Relaxed structures from a DFT study of the etch step *NbF + *F → NbF2(g) (the Nb is an adatom, and takes F from the terrace) on Nb(110) with 3.3 F per nm² on its terrace

They can include metastable forms and reference structures, such as a clean host or a free molecule. Learned potentials proposed many of the starting structures, and made any amorphous part.

A slab (F5Nb65), relaxed in r2SCAN+rVV10 with the first 32 atoms held:
70
Lattice="11.4108 0 0 -3.8036 10.7582 0 0 0 22.5" pbc="T T F"
Nb 0.951 1.345 6
Nb 3.804 1.345 6
Nb 6.656 1.345 6
Nb 9.509 1.345 6
Nb 0 4.034 6
Nb 2.853 4.034 6
Nb 5.705 4.034 6
Nb 8.558 4.034 6
Nb -0.951 6.724 6
Nb 1.902 6.724 6
Nb 4.755 6.724 6
Nb 7.607 6.724 6
Nb -1.902 9.413 6
Nb 0.951 9.413 6
Nb 3.804 9.413 6
Nb 6.656 9.413 6
Nb 0 0 8.329
Nb 2.853 0 8.329
Nb 5.705 0 8.329
Nb 8.558 0 8.329
Nb -0.951 2.69 8.329
Nb 1.902 2.69 8.329
Nb 4.755 2.69 8.329
Nb 7.607 2.69 8.329
Nb -1.902 5.379 8.329
Nb 0.951 5.379 8.329
Nb 3.804 5.379 8.329
Nb 6.656 5.379 8.329
Nb -2.853 8.069 8.329
Nb 0 8.069 8.329
Nb 2.853 8.069 8.329
Nb 5.705 8.069 8.329
Nb 3.751 1.319 10.644
Nb 6.698 1.312 10.649
Nb 2.814 4.046 10.63
Nb 5.739 4.043 10.594
Nb 4.77 6.768 10.65
Nb -1.916 9.431 10.638
Nb 3.801 9.419 10.64
Nb 9.537 1.338 10.681
Nb 0.952 1.351 10.667
Nb 0.021 4.033 10.656
Nb 8.603 4.012 10.674
Nb -0.963 6.714 10.655
Nb 1.869 6.75 10.693
Nb 7.617 6.714 10.691
Nb 0.927 9.416 10.693
Nb 6.674 9.406 10.666
Nb 4.794 2.609 12.729
Nb 3.901 5.417 12.795
Nb 7.605 2.68 12.876
Nb -1.837 5.357 12.925
Nb 5.677 8.11 12.898
Nb -3.762 10.757 12.929
Nb 2.754 0.054 12.96
Nb -0.926 2.718 12.975
Nb 6.652 5.285 12.999
Nb 0.906 5.43 12.991
Nb -2.843 8.087 12.968
Nb -0.118 8.105 12.961
Nb 2.879 8.146 12.966
Nb 1.96 10.639 12.98
Nb 4.79 10.692 12.984
Nb 1.923 2.755 13.092
F 9.95 1.043 14.332
F 8.028 6.418 14.306
F 1.419 7.171 14.309
F 0.403 9.812 14.326
Nb 4.242 3.769 14.771
F 2.325 3.205 15.2

A slab (F5Nb65), relaxed in r2SCAN+rVV10 with the first 32 atoms held:
70
Lattice="11.4108 0 0 -3.8036 10.7582 0 0 0 22.5" pbc="T T F"
Nb 0.951 1.345 6
Nb 3.804 1.345 6
Nb 6.656 1.345 6
Nb 9.509 1.345 6
Nb 0 4.034 6
Nb 2.853 4.034 6
Nb 5.705 4.034 6
Nb 8.558 4.034 6
Nb -0.951 6.724 6
Nb 1.902 6.724 6
Nb 4.755 6.724 6
Nb 7.607 6.724 6
Nb -1.902 9.413 6
Nb 0.951 9.413 6
Nb 3.804 9.413 6
Nb 6.656 9.413 6
Nb 0 0 8.329
Nb 2.853 0 8.329
Nb 5.705 0 8.329
Nb 8.558 0 8.329
Nb -0.951 2.69 8.329
Nb 1.902 2.69 8.329
Nb 4.755 2.69 8.329
Nb 7.607 2.69 8.329
Nb -1.902 5.379 8.329
Nb 0.951 5.379 8.329
Nb 3.804 5.379 8.329
Nb 6.656 5.379 8.329
Nb -2.853 8.069 8.329
Nb 0 8.069 8.329
Nb 2.853 8.069 8.329
Nb 5.705 8.069 8.329
Nb -0.008 4.043 10.627
Nb 5.725 4.001 10.574
Nb 8.604 4.003 10.641
Nb -1.918 9.415 10.637
Nb 3.814 9.409 10.618
Nb 6.66 9.416 10.647
Nb 0.953 1.348 10.668
Nb 3.804 1.341 10.68
Nb 6.681 1.318 10.688
Nb 9.511 1.335 10.709
Nb 2.832 4.044 10.673
Nb -0.956 6.737 10.697
Nb 1.884 6.739 10.697
Nb 4.727 6.734 10.65
Nb 7.615 6.748 10.654
Nb 0.938 9.427 10.654
Nb 6.708 5.423 12.738
Nb 1.995 10.653 12.847
Nb 1.826 2.753 12.921
Nb 3.853 5.321 12.891
Nb 5.656 8.117 12.919
Nb -3.759 10.712 12.922
Nb -0.85 2.695 12.995
Nb 4.76 2.735 12.993
Nb 0.918 5.349 12.955
Nb -1.823 5.364 12.972
Nb -0.058 8.142 12.993
Nb 2.808 8.12 12.978
Nb 8.528 8.147 12.967
Nb 4.8 10.66 12.992
Nb -0.994 10.757 12.955
Nb 7.638 2.707 13.07
F 9.975 1.026 14.332
F 3.322 1.646 14.282
F 1.397 7.024 14.326
F -1.482 7.076 14.344
Nb 6.006 4.3 14.789
F 7.508 2.965 15.206

A slab (F5Nb65), relaxed in r2SCAN+rVV10 with the first 32 atoms held:
70
Lattice="11.4108 0 0 -3.8036 10.7582 0 0 0 22.5" pbc="T T F"
Nb 0.951 1.345 6
Nb 3.804 1.345 6
Nb 6.656 1.345 6
Nb 9.509 1.345 6
Nb 0 4.034 6
Nb 2.853 4.034 6
Nb 5.705 4.034 6
Nb 8.558 4.034 6
Nb -0.951 6.724 6
Nb 1.902 6.724 6
Nb 4.755 6.724 6
Nb 7.607 6.724 6
Nb -1.902 9.413 6
Nb 0.951 9.413 6
Nb 3.804 9.413 6
Nb 6.656 9.413 6
Nb 0 0 8.329
Nb 2.853 0 8.329
Nb 5.705 0 8.329
Nb 8.558 0 8.329
Nb -0.951 2.69 8.329
Nb 1.902 2.69 8.329
Nb 4.755 2.69 8.329
Nb 7.607 2.69 8.329
Nb -1.902 5.379 8.329
Nb 0.951 5.379 8.329
Nb 3.804 5.379 8.329
Nb 6.656 5.379 8.329
Nb -2.853 8.069 8.329
Nb 0 8.069 8.329
Nb 2.853 8.069 8.329
Nb 5.705 8.069 8.329
Nb -0.011 4.045 10.624
Nb 5.694 4.028 10.573
Nb 8.594 4.007 10.634
Nb -1.908 9.412 10.64
Nb 3.807 9.411 10.615
Nb 6.668 9.414 10.647
Nb 0.966 1.348 10.665
Nb 3.808 1.338 10.675
Nb 6.677 1.321 10.679
Nb 9.523 1.329 10.689
Nb 2.823 4.051 10.681
Nb -0.948 6.734 10.7
Nb 1.891 6.732 10.713
Nb 4.718 6.753 10.664
Nb 7.612 6.751 10.658
Nb 0.942 9.414 10.656
Nb 6.713 5.406 12.736
Nb 7.609 2.696 12.894
Nb 1.841 2.757 12.885
Nb 5.669 8.132 12.859
Nb 1.992 10.625 12.898
Nb -3.752 10.722 12.914
Nb 2.816 0.001 12.964
Nb -0.882 2.697 12.981
Nb 4.803 2.695 12.962
Nb 0.903 5.339 12.95
Nb -1.839 5.35 13.003
Nb -2.863 8.146 12.968
Nb -0.063 8.134 13.012
Nb 2.793 8.153 12.994
Nb 4.793 10.678 12.983
Nb 3.849 5.356 13.083
F 9.999 1.007 14.322
F 3.313 1.677 14.273
F 1.422 6.991 14.332
F -1.487 7.071 14.369
Nb 5.918 4.296 14.78
F 4.159 5.267 15.206

A slab (F3Nb64), relaxed in r2SCAN+rVV10 with the first 32 atoms held:
67
Lattice="11.4108 0 0 -3.8036 10.7582 0 0 0 22.5" pbc="T T F"
Nb 0.951 1.345 6
Nb 3.804 1.345 6
Nb 6.656 1.345 6
Nb 9.509 1.345 6
Nb 0 4.034 6
Nb 2.853 4.034 6
Nb 5.705 4.034 6
Nb 8.558 4.034 6
Nb -0.951 6.724 6
Nb 1.902 6.724 6
Nb 4.755 6.724 6
Nb 7.607 6.724 6
Nb -1.902 9.413 6
Nb 0.951 9.413 6
Nb 3.804 9.413 6
Nb 6.656 9.413 6
Nb 0 0 8.329
Nb 2.853 0 8.329
Nb 5.705 0 8.329
Nb 8.558 0 8.329
Nb -0.951 2.69 8.329
Nb 1.902 2.69 8.329
Nb 4.755 2.69 8.329
Nb 7.607 2.69 8.329
Nb -1.902 5.379 8.329
Nb 0.951 5.379 8.329
Nb 3.804 5.379 8.329
Nb 6.656 5.379 8.329
Nb -2.853 8.069 8.329
Nb 0 8.069 8.329
Nb 2.853 8.069 8.329
Nb 5.705 8.069 8.329
Nb 0.003 4.033 10.638
Nb 5.717 4.032 10.637
Nb 0.944 9.416 10.646
Nb 3.794 9.414 10.623
Nb 0.954 1.338 10.66
Nb 3.815 1.335 10.652
Nb 6.67 1.333 10.653
Nb 9.514 1.342 10.685
Nb 2.858 4.029 10.652
Nb 8.573 4.029 10.652
Nb -0.952 6.73 10.708
Nb 1.894 6.729 10.694
Nb 4.74 6.736 10.666
Nb 7.6 6.735 10.686
Nb -1.917 9.419 10.67
Nb 6.647 9.419 10.662
Nb 1.937 2.663 12.871
Nb 4.791 2.687 12.881
Nb 7.576 2.742 12.851
Nb 1.009 5.289 12.924
Nb 3.88 5.315 12.87
Nb 6.646 5.374 12.86
Nb 5.665 8.109 12.879
Nb 8.503 8.139 12.938
Nb 1.896 10.722 12.87
Nb -0.969 10.756 12.892
Nb 7.605 10.751 12.931
Nb -0.915 2.729 12.96
Nb -1.872 5.373 12.955
Nb -0.035 8.114 12.98
Nb 2.83 8.103 12.955
Nb 4.726 10.738 12.959
F 9.92 1.059 14.309
F 1.397 6.986 14.296
F -1.473 7.069 14.313

A slab (F5Nb65), relaxed in r2SCAN+rVV10 with the first 32 atoms held:
70
Lattice="11.4108 0 0 -3.8036 10.7582 0 0 0 22.5" pbc="T T F"
Nb 0.951 1.345 6
Nb 3.804 1.345 6
Nb 6.656 1.345 6
Nb 9.509 1.345 6
Nb 0 4.034 6
Nb 2.853 4.034 6
Nb 5.705 4.034 6
Nb 8.558 4.034 6
Nb -0.951 6.724 6
Nb 1.902 6.724 6
Nb 4.755 6.724 6
Nb 7.607 6.724 6
Nb -1.902 9.413 6
Nb 0.951 9.413 6
Nb 3.804 9.413 6
Nb 6.656 9.413 6
Nb 0 0 8.329
Nb 2.853 0 8.329
Nb 5.705 0 8.329
Nb 8.558 0 8.329
Nb -0.951 2.69 8.329
Nb 1.902 2.69 8.329
Nb 4.755 2.69 8.329
Nb 7.607 2.69 8.329
Nb -1.902 5.379 8.329
Nb 0.951 5.379 8.329
Nb 3.804 5.379 8.329
Nb 6.656 5.379 8.329
Nb -2.853 8.069 8.329
Nb 0 8.069 8.329
Nb 2.853 8.069 8.329
Nb 5.705 8.069 8.329
Nb 0.969 1.323 10.632
Nb 3.819 1.342 10.62
Nb 6.645 1.36 10.634
Nb -0.945 6.739 10.65
Nb 1.911 6.722 10.589
Nb 3.792 9.441 10.648
Nb 9.496 1.347 10.673
Nb 0.01 4.015 10.651
Nb 2.882 4.016 10.665
Nb 5.698 4.048 10.679
Nb 8.555 4.05 10.7
Nb 4.75 6.723 10.656
Nb 7.598 6.726 10.688
Nb -1.89 9.405 10.678
Nb 0.927 9.424 10.669
Nb 6.651 9.412 10.709
Nb -0.85 2.606 12.848
Nb 1.003 5.351 12.826
Nb 2.831 8.109 12.801
Nb 2.812 0.022 12.875
Nb 5.67 0.078 12.881
Nb 8.453 0.072 12.945
Nb 1.946 2.596 12.861
Nb 4.824 2.661 12.871
Nb -1.83 5.396 12.934
Nb -2.799 7.998 12.929
Nb 11.37 0.001 12.978
Nb 7.602 2.709 12.976
Nb 6.653 5.415 12.998
Nb 5.646 8.098 12.98
Nb 3.873 5.385 13.121
Nb -0.046 8.041 13.163
F 8.19 4.411 14.325
F 7.109 7.145 14.345
F 6.123 9.796 14.321
Nb 1.955 6.746 14.858
F 3.594 5.601 15.235
F 0.309 7.873 15.263

A slab (F5Nb65), relaxed in r2SCAN+rVV10 with the first 32 atoms held:
70
Lattice="11.4108 0 0 -3.8036 10.7582 0 0 0 22.5" pbc="T T F"
Nb 0.951 1.345 6
Nb 3.804 1.345 6
Nb 6.656 1.345 6
Nb 9.509 1.345 6
Nb 0 4.034 6
Nb 2.853 4.034 6
Nb 5.705 4.034 6
Nb 8.558 4.034 6
Nb -0.951 6.724 6
Nb 1.902 6.724 6
Nb 4.755 6.724 6
Nb 7.607 6.724 6
Nb -1.902 9.413 6
Nb 0.951 9.413 6
Nb 3.804 9.413 6
Nb 6.656 9.413 6
Nb 0 0 8.329
Nb 2.853 0 8.329
Nb 5.705 0 8.329
Nb 8.558 0 8.329
Nb -0.951 2.69 8.329
Nb 1.902 2.69 8.329
Nb 4.755 2.69 8.329
Nb 7.607 2.69 8.329
Nb -1.902 5.379 8.329
Nb 0.951 5.379 8.329
Nb 3.804 5.379 8.329
Nb 6.656 5.379 8.329
Nb -2.853 8.069 8.329
Nb 0 8.069 8.329
Nb 2.853 8.069 8.329
Nb 5.705 8.069 8.329
Nb 6.642 1.334 10.629
Nb -0.011 3.973 10.625
Nb 2.841 4 10.627
Nb -0.975 6.734 10.625
Nb 1.904 6.775 10.621
Nb 4.783 6.761 10.613
Nb 3.785 1.348 10.687
Nb 9.528 1.329 10.667
Nb 0.953 1.354 10.662
Nb 5.742 4.012 10.653
Nb 8.576 4.011 10.684
Nb 7.62 6.726 10.666
Nb -1.905 9.434 10.672
Nb 0.93 9.429 10.719
Nb 3.792 9.426 10.693
Nb 6.657 9.427 10.683
Nb 0.862 5.389 12.706
Nb 3.859 5.401 12.745
Nb 8.488 0.017 12.849
Nb 2.784 0.047 12.94
Nb 4.807 2.655 12.88
Nb 6.715 5.399 12.854
Nb -2.828 8.066 12.918
Nb 0.045 0.047 12.992
Nb 5.686 0.046 12.977
Nb 7.611 2.602 12.968
Nb -0.876 2.659 12.962
Nb 9.457 5.4 12.979
Nb 5.695 8.048 12.975
Nb -0.103 8.073 12.979
Nb 2.915 7.928 13.099
Nb 1.874 2.746 13.157
F 9.027 3.668 14.321
F 7.083 9.116 14.318
F 0.47 9.747 14.318
Nb 2.27 5.434 14.829
F 2.212 3.429 15.21
F 2.383 7.453 15.162

A slab (F5Nb65), relaxed in r2SCAN+rVV10 with the first 32 atoms held:
70
Lattice="11.4108 0 0 -3.8036 10.7582 0 0 0 22.5" pbc="T T F"
Nb 0.951 1.345 6
Nb 3.804 1.345 6
Nb 6.656 1.345 6
Nb 9.509 1.345 6
Nb 0 4.034 6
Nb 2.853 4.034 6
Nb 5.705 4.034 6
Nb 8.558 4.034 6
Nb -0.951 6.724 6
Nb 1.902 6.724 6
Nb 4.755 6.724 6
Nb 7.607 6.724 6
Nb -1.902 9.413 6
Nb 0.951 9.413 6
Nb 3.804 9.413 6
Nb 6.656 9.413 6
Nb 0 0 8.329
Nb 2.853 0 8.329
Nb 5.705 0 8.329
Nb 8.558 0 8.329
Nb -0.951 2.69 8.329
Nb 1.902 2.69 8.329
Nb 4.755 2.69 8.329
Nb 7.607 2.69 8.329
Nb -1.902 5.379 8.329
Nb 0.951 5.379 8.329
Nb 3.804 5.379 8.329
Nb 6.656 5.379 8.329
Nb -2.853 8.069 8.329
Nb 0 8.069 8.329
Nb 2.853 8.069 8.329
Nb 5.705 8.069 8.329
Nb 3.809 1.341 10.633
Nb 0.009 4.022 10.64
Nb 2.865 4.03 10.645
Nb 1.887 6.73 10.586
Nb 3.79 9.444 10.627
Nb 0.978 1.321 10.652
Nb 9.525 1.348 10.696
Nb 6.653 1.353 10.655
Nb 5.692 4.036 10.674
Nb 8.563 4.044 10.711
Nb -0.972 6.74 10.657
Nb 4.754 6.733 10.672
Nb 7.61 6.721 10.688
Nb -1.881 9.4 10.67
Nb 0.918 9.419 10.662
Nb 6.664 9.413 10.675
Nb 0.948 5.365 12.796
Nb 2.822 8.123 12.785
Nb 2.845 0.003 12.899
Nb 5.669 0.075 12.867
Nb 1.97 2.649 12.856
Nb 4.799 2.667 12.906
Nb 7.555 2.75 12.947
Nb 6.625 5.396 12.938
Nb 5.646 8.131 12.869
Nb -3.733 10.727 12.918
Nb 8.566 0.023 12.965
Nb -0.851 2.642 12.982
Nb -1.866 5.353 12.967
Nb 8.505 8.078 12.979
Nb 3.813 5.361 13.11
Nb -0.091 8.074 13.144
F 10.017 0.957 14.327
F 9.09 3.632 14.324
F 7.035 7.064 14.32
Nb 1.902 6.749 14.834
F 3.558 5.63 15.217
F 0.266 7.883 15.248
